Relaxed structures: Pm-3m CsCl(110) on Pm-3m CsAu(110)

1 cell of CsCl(110) on 1 of CsAu(110), with [001] along [001]; the film is strained by +2.9% and +2.9% in the plane and −1.9% along its normal. The learned potential PET-MAD placed the film on the substrate, for up to three pairs of terminations. DFT then relaxed up to 6 Å on each side of the interface, with the rest of the substrate held and the rest of the film rigid, and the same atoms of each slab alone.

The interface (8 Au, 7 Cl and 15 Cs atoms), relaxed in r2SCAN+rVV10:
30
Lattice="4.2097 0 0 0 5.9535 0 0 0 56" pbc="T T F"
Cs 0.002 2.978 7.598
Au 2.102 0.001 7.78
Au 2.101 2.978 10.557
Cs 4.209 0.001 10.652
Au 2.105 0 13.574
Cs 0 2.977 13.574
Cs 0 0 16.551
Au 2.105 2.977 16.551
Au 2.105 0 19.527
Cs 0 2.977 19.527
Cs 0 0 22.504
Au 2.105 2.977 22.504
Cs 0.005 2.984 25.433
Au 2.111 0.008 25.506
Au 2.112 2.982 28.345
Cs 0.009 0.006 28.495
Cl 2.115 0.027 31.348
Cs 0.007 3.007 31.357
Cs 0.016 0.034 34.179
Cl 2.118 3.01 34.195
Cl 2.118 0.039 37.017
Cs 0.013 3.016 37.017
Cs 0.013 0.039 39.854
Cl 2.118 3.016 39.854
Cl 2.118 0.039 42.692
Cs 0.013 3.016 42.692
Cs 0.025 0.048 45.54
Cl 2.109 3.011 45.547
Cl 2.119 0.033 48.36
Cs 0.016 3.015 48.367

The strained slab of Pm-3m CsCl(110) alone (7 Cl and 7 Cs atoms), relaxed in r2SCAN+rVV10:
14
Lattice="4.2097 0 0 0 5.9535 0 0 0 30.24" pbc="T T F"
Cl 2.117 0.051 6.619
Cs 0.018 3.031 6.601
Cs 0.013 0.054 9.436
Cl 2.118 3.03 9.415
Cl 2.118 0.055 12.289
Cs 0.013 3.032 12.289
Cs 0.013 0.055 15.127
Cl 2.118 3.032 15.127
Cl 2.118 0.055 17.964
Cs 0.013 3.032 17.964
Cs 0.025 0.064 20.812
Cl 2.109 3.028 20.819
Cl 2.119 0.05 23.633
Cs 0.016 3.031 23.639
